Relaxed structures: LaPtRhGe2

Films of LaPtRhGe2 with (100) faces were cut to different thicknesses. Each has the bulk's composition, and bare surfaces. Indices refer to the conventional cell of the ordered crystal (P4/nmm). The in-plane lattice was held at the bulk's, and all atoms relaxed.

LaPtRhGe2 (P4/nmm), relaxed in PBEsol:
{"group": "P4/nmm", "origin": 2, "cell": {"a": 4.267, "c": 10.215}, "sites": [["Ge", "2b", 0.25, 0.75, 0.5], ["Ge", "2c", 0.25, 0.25, 0.1243], ["La", "2c", 0.25, 0.25, 0.7459], ["Pt", "2c", 0.25, 0.25, 0.3687], ["Rh", "2a", 0.25, 0.75, 0]]}

LaPtRhGe2 (P4/nmm), relaxed in r2SCAN+SOC:
{"group": "P4/nmm", "origin": 2, "cell": {"a": 4.305, "c": 10.234}, "sites": [["Ge", "2b", 0.25, 0.75, 0.5], ["Ge", "2c", 0.25, 0.25, 0.1242], ["La", "2c", 0.25, 0.25, 0.7453], ["Pt", "2c", 0.25, 0.25, 0.3713], ["Rh", "2a", 0.25, 0.75, 0]]}

The (100) surface of LaPtRhGe2 (P4/nmm), 4.3 Å film, relaxed in r2SCAN:
10
Lattice="4.3036 0 0 0 10.2569 0 0 0 15.1333" pbc="T T F"
Ge 2.152 9.13 6.233
Ge 0 5.379 6.487
La 2.152 2.179 6.629
Rh 0 10.172 6.663
Pt 2.152 6.685 6.888
Pt 0 3.572 8.246
Rh 2.152 0.084 8.471
La 0 8.078 8.504
Ge 2.152 4.878 8.646
Ge 0 1.127 8.901

The (100) surface of LaPtRhGe2 (P4/nmm), 4.3 Å film, relaxed in PBEsol:
10
Lattice="4.2666 0 0 0 10.2156 0 0 0 15.1333" pbc="T T F"
Ge 2.133 9.071 6.215
Ge 0 5.467 6.529
La 2.133 2.071 6.578
Rh 0 10.169 6.654
Pt 2.133 6.701 7.016
Pt 0 3.515 8.117
Rh 2.133 0.047 8.479
Ge 2.133 4.749 8.605
La 0 8.145 8.556
Ge 0 1.144 8.918

The (100) surface of LaPtRhGe2 (P4/nmm), 4.3 Å film, relaxed in r2SCAN+SOC:
10
Lattice="4.3048 0 0 0 10.2356 0 0 0 15.1333" pbc="T T F"
Ge 2.152 9.106 6.242
Ge 0 5.358 6.482
La 2.152 2.195 6.635
Rh 0 10.151 6.662
Pt 2.152 6.659 6.873
Pt 0 3.576 8.261
Rh 2.152 0.085 8.471
La 0 8.04 8.498
Ge 2.152 4.877 8.652
Ge 0 1.13 8.892

The (100) surface of LaPtRhGe2 (P4/nmm), 6.4 Å film, relaxed in r2SCAN:
15
Lattice="4.3036 0 0 0 10.2569 0 0 0 17.2665" pbc="T T F"
Ge 0 5.084 6.238
Ge 2.152 9.023 6.487
La 2.152 2.657 6.572
Pt 2.152 6.433 6.55
Rh 0 10.098 6.785
Rh 2.152 0.113 8.633
Ge 0 1.362 8.633
Pt 0 3.87 8.633
Ge 2.152 5.124 8.633
La 0 7.673 8.633
Rh 0 10.098 10.482
La 2.152 2.657 10.694
Pt 2.152 6.433 10.716
Ge 2.152 9.023 10.78
Ge 0 5.084 11.028

The (100) surface of LaPtRhGe2 (P4/nmm), 6.4 Å film, relaxed in PBEsol:
15
Lattice="4.2666 0 0 0 10.2156 0 0 0 17.2665" pbc="T T F"
Ge 0 5.052 6.252
Pt 2.133 6.416 6.543
Ge 2.133 8.965 6.507
La 2.133 2.621 6.606
Rh 0 10.07 6.795
Rh 2.133 0.117 8.633
Ge 0 1.381 8.633
Pt 0 3.866 8.633
Ge 2.133 5.128 8.633
La 0 7.652 8.633
Rh 0 10.07 10.471
La 2.133 2.621 10.661
Pt 2.133 6.416 10.723
Ge 2.133 8.965 10.759
Ge 0 5.052 11.014

The (100) surface of LaPtRhGe2 (P4/nmm), 6.4 Å film, relaxed in r2SCAN+SOC:
15
Lattice="4.3048 0 0 0 10.2356 0 0 0 17.2665" pbc="T T F"
Ge 0 5.083 6.248
Ge 2.152 9.008 6.476
La 2.152 2.638 6.57
Pt 2.152 6.422 6.552
Rh 0 10.086 6.78
Rh 2.152 0.109 8.633
Ge 0 1.358 8.633
Pt 0 3.857 8.633
Ge 2.152 5.106 8.633
La 0 7.654 8.633
Rh 0 10.086 10.486
La 2.152 2.638 10.696
Pt 2.152 6.422 10.715
Ge 2.152 9.008 10.79
Ge 0 5.083 11.019

The (100) surface of LaPtRhGe2 (P4/nmm), 8.5 Å film, relaxed in r2SCAN:
20
Lattice="4.3036 0 0 0 10.2569 0 0 0 19.3998" pbc="T T F"
Ge 0 5.047 6.242
Ge 2.152 9.113 6.427
Pt 2.152 6.429 6.482
La 2.152 2.533 6.625
Rh 0 10.176 6.814
La 0 7.657 8.43
Pt 0 3.852 8.608
Ge 2.152 5.124 8.587
Rh 2.152 0.073 8.675
Ge 0 1.338 8.75
Ge 2.152 8.919 10.65
Rh 0 10.184 10.725
Ge 0 5.133 10.813
Pt 2.152 6.405 10.792
La 2.152 2.6 10.97
Rh 2.152 0.08 12.585
La 0 7.724 12.775
Pt 0 3.828 12.918
Ge 0 1.144 12.973
Ge 2.152 5.209 13.157

The (100) surface of LaPtRhGe2 (P4/nmm), 8.5 Å film, relaxed in PBEsol:
20
Lattice="4.2666 0 0 0 10.2156 0 0 0 19.3998" pbc="T T F"
Ge 0 5.041 6.264
Pt 2.133 6.451 6.486
Ge 2.133 9.071 6.465
La 2.133 2.489 6.671
Rh 0 10.172 6.833
La 0 7.632 8.456
Pt 0 3.85 8.603
Ge 2.133 5.124 8.582
Rh 2.133 0.083 8.686
Ge 0 1.362 8.775
Ge 2.133 8.854 10.625
Rh 0 10.133 10.714
Ge 0 5.092 10.818
Pt 2.133 6.366 10.797
La 2.133 2.583 10.944
Rh 2.133 0.044 12.567
La 0 7.726 12.729
Ge 0 1.145 12.935
Pt 0 3.765 12.913
Ge 2.133 5.175 13.135

The (100) surface of LaPtRhGe2 (P4/nmm), 8.5 Å film, relaxed in r2SCAN+SOC:
20
Lattice="4.3048 0 0 0 10.2356 0 0 0 19.3998" pbc="T T F"
Ge 0 5.049 6.239
Ge 2.152 9.072 6.439
Pt 2.152 6.418 6.481
La 2.152 2.545 6.624
Rh 0 10.143 6.811
La 0 7.629 8.453
Pt 0 3.847 8.605
Ge 2.152 5.114 8.587
Rh 2.152 0.067 8.673
Ge 0 1.335 8.741
Ge 2.152 8.901 10.658
Rh 0 10.169 10.726
Ge 0 5.122 10.813
Pt 2.152 6.389 10.795
La 2.152 2.607 10.947
Rh 2.152 0.092 12.589
La 0 7.691 12.775
Pt 0 3.818 12.919
Ge 0 1.164 12.961
Ge 2.152 5.187 13.161
